Relaxed structures: Fd-3m YPt2(111) on Pm-3m HfIr3(111)

1 cell of YPt2(111) on 1 of HfIr3(111), with [01-1] along [10-1]; the film is strained by +2.9% and +2.9% in the plane and −1.7% along its normal. The learned potential PET-MAD placed the film on the substrate, for up to three pairs of terminations. DFT then relaxed up to 6 Å on each side of the interface, with the rest of the substrate held and the rest of the film rigid, and the same atoms of each slab alone.

The interface (6 Hf, 18 Ir, 12 Pt and 6 Y atoms), relaxed in r2SCAN+rVV10:
42
Lattice="5.5522 0 0 -2.7761 4.8083 0 0 0 38.4" pbc="T T F"
Ir 0.001 1.603 6.901
Hf 2.778 1.599 6.926
Ir -1.388 4.003 6.901
Ir 1.383 3.999 6.901
Ir 1.391 0.806 9.118
Ir 4.162 0.802 9.117
Hf -0.006 3.208 9.104
Ir 2.775 3.201 9.116
Hf 0 0 11.388
Ir 2.776 0 11.388
Ir -1.388 2.404 11.388
Ir 1.388 2.404 11.388
Ir 0.004 1.598 13.659
Hf 2.78 1.6 13.65
Ir -1.386 4.006 13.665
Ir 1.394 4.005 13.659
Ir 1.396 0.794 15.929
Ir 4.171 0.797 15.931
Hf 0.008 3.2 15.932
Ir 2.786 3.202 15.929
Hf -2.764 4.801 18.132
Ir -1.379 2.396 18.186
Ir 1.403 2.395 18.172
Ir 0.011 4.804 18.186
Pt 0.02 1.592 20.454
Pt -1.37 3.995 20.451
Pt 1.406 3.993 20.454
Y 2.795 1.591 20.979
Pt -2.755 4.793 22.611
Y 0.012 3.196 22.99
Pt 1.409 0.783 24.734
Pt 4.174 0.798 24.728
Pt 2.778 3.185 24.729
Y 0.01 3.198 26.348
Pt 2.788 1.594 26.858
Y -2.768 4.803 27.261
Pt -1.374 2.399 29.021
Pt 1.388 2.389 29.016
Pt 0.017 4.786 29.016
Y -2.76 4.802 30.481
Pt 0.018 3.187 31.267
Y 2.791 1.6 31.521

The strained slab of Fd-3m YPt2(111) alone (12 Pt and 6 Y atoms), relaxed in r2SCAN+rVV10:
18
Lattice="5.5522 0 0 -2.7761 4.8083 0 0 0 24" pbc="T T F"
Pt 0.011 1.635 6.545
Pt -1.345 3.982 6.534
Pt 1.365 3.984 6.544
Y 2.79 1.595 7.636
Pt -2.761 4.798 8.577
Y 0.002 3.205 9.048
Pt 1.39 0.8 10.694
Pt 4.161 0.806 10.673
Pt 2.772 3.203 10.694
Y 0.002 3.203 12.319
Pt 2.78 1.598 12.829
Y -2.775 4.807 13.232
Pt -1.382 2.404 14.992
Pt 1.381 2.394 14.987
Pt 0.01 4.79 14.987
Y -2.768 4.806 16.452
Pt 0.011 3.191 17.238
Y 2.783 1.605 17.492

The interface (6 Hf, 18 Ir, 12 Pt and 6 Y atoms), relaxed in r2SCAN+rVV10:
42
Lattice="5.5522 0 0 -2.7761 4.8083 0 0 0 38.4" pbc="T T F"
Ir 0.001 1.603 7.021
Hf 2.778 1.599 7.046
Ir -1.388 4.003 7.021
Ir 1.383 3.999 7.021
Ir 1.391 0.806 9.238
Ir 4.162 0.802 9.237
Hf -0.006 3.208 9.224
Ir 2.775 3.201 9.236
Hf 0 0 11.508
Ir 2.776 0 11.508
Ir -1.388 2.404 11.508
Ir 1.388 2.404 11.508
Ir 0.002 1.6 13.775
Hf 2.779 1.602 13.775
Ir -1.383 4.007 13.785
Ir 1.39 4.006 13.782
Ir 1.391 0.808 16.05
Hf 0.009 3.164 16.029
Ir 2.783 3.208 16.038
Ir 4.17 0.811 16.051
Ir 0.008 4.673 18.202
Hf 0.009 0.041 18.263
Ir 1.438 2.381 18.413
Ir 4.143 2.385 18.407
Y 2.794 0.928 20.575
Pt 2.803 3.808 20.688
Y 0.014 2.531 21.038
Pt -1.398 4.717 22.912
Pt 1.44 4.731 22.89
Pt 2.783 2.348 23.072
Y 0.021 2.248 24.492
Pt 2.807 0.573 25.08
Y 2.789 3.842 25.552
Pt 1.402 1.438 27.205
Pt 4.178 1.438 27.207
Pt 0.014 3.843 27.209
Y 2.79 3.843 28.892
Pt 0.017 2.236 29.319
Y 2.789 0.64 30.367
Pt 0.012 0.593 31.382
Pt -1.418 3.063 31.376
Pt 1.434 3.065 31.382

The strained slab of Fd-3m YPt2(111) alone (12 Pt and 6 Y atoms), relaxed in r2SCAN+rVV10:
18
Lattice="5.5522 0 0 -2.7761 4.8083 0 0 0 25.6" pbc="T T F"
Y 2.76 0.812 7.295
Pt 2.864 3.682 7.61
Y -0.025 2.445 8.464
Pt 4.179 0.007 9.712
Pt -1.395 4.788 9.786
Pt 2.746 2.38 9.967
Y 0.016 2.251 11.633
Pt 2.807 0.611 11.994
Y 2.78 3.857 12.486
Pt 1.393 1.453 14.14
Pt 4.169 1.454 14.142
Pt 0.005 3.858 14.143
Y 2.78 3.858 15.826
Pt 0.008 2.251 16.253
Y 2.779 0.655 17.302
Pt 0.003 0.608 18.316
Pt -1.427 3.078 18.31
Pt 1.425 3.08 18.317

The interface (6 Hf, 18 Ir, 12 Pt and 6 Y atoms), relaxed in r2SCAN+rVV10:
42
Lattice="5.5522 0 0 -2.7761 4.8083 0 0 0 38.4" pbc="T T F"
Ir 0.001 1.603 6.773
Hf 2.778 1.599 6.798
Ir -1.388 4.003 6.773
Ir 1.383 3.999 6.773
Ir 1.391 0.806 8.99
Ir 4.162 0.802 8.989
Hf -0.006 3.208 8.976
Ir 2.775 3.201 8.988
Hf 0 0 11.26
Ir 2.776 0 11.26
Ir -1.388 2.404 11.26
Ir 1.388 2.404 11.26
Ir 0.005 1.599 13.525
Hf 2.779 1.601 13.534
Ir -1.393 4.01 13.539
Ir 1.393 4.005 13.525
Ir 1.385 0.796 15.814
Ir 4.171 0.797 15.801
Hf 0.005 3.202 15.772
Ir 2.779 3.21 15.814
Ir -1.36 2.417 18.028
Ir 1.371 2.413 18.033
Ir 0.002 4.776 18.029
Hf 5.502 0.028 18.068
Pt -1.456 4.044 20.254
Y 2.82 1.576 20.385
Pt 0.021 1.622 20.594
Pt 1.38 3.976 20.595
Y -0.665 3.587 22.737
Pt 1.879 2.118 22.942
Y 4.872 0.39 23.413
Pt 1.93 0.486 25.172
Pt 0.541 2.89 25.169
Pt 3.318 2.89 25.171
Y 4.709 0.483 26.815
Pt -0.845 3.687 27.31
Y 1.933 2.088 27.75
Pt -0.846 2.067 29.425
Pt -2.247 4.498 29.43
Pt 0.56 4.493 29.428
Y 1.94 2.075 31.014
Pt 4.698 0.494 31.629

The strained slab of Fd-3m YPt2(111) alone (12 Pt and 6 Y atoms), relaxed in r2SCAN+rVV10:
18
Lattice="5.5522 0 0 -2.7761 4.8083 0 0 0 25.6" pbc="T T F"
Pt -1.148 3.842 6.983
Y 2.931 1.499 7.207
Pt 0.171 1.465 8.041
Pt 1.623 3.949 8.063
Y -1.01 3.798 9.599
Pt 1.976 2.059 10.002
Y 4.556 0.577 10.612
Pt 1.907 0.501 12.232
Pt 0.518 2.905 12.229
Pt 3.295 2.905 12.231
Y 4.686 0.497 13.875
Pt -0.868 3.701 14.37
Y 1.909 2.103 14.809
Pt -0.869 2.082 16.485
Pt -2.27 4.513 16.49
Pt 0.536 4.508 16.488
Y 1.916 2.09 18.074
Pt 4.674 0.508 18.689
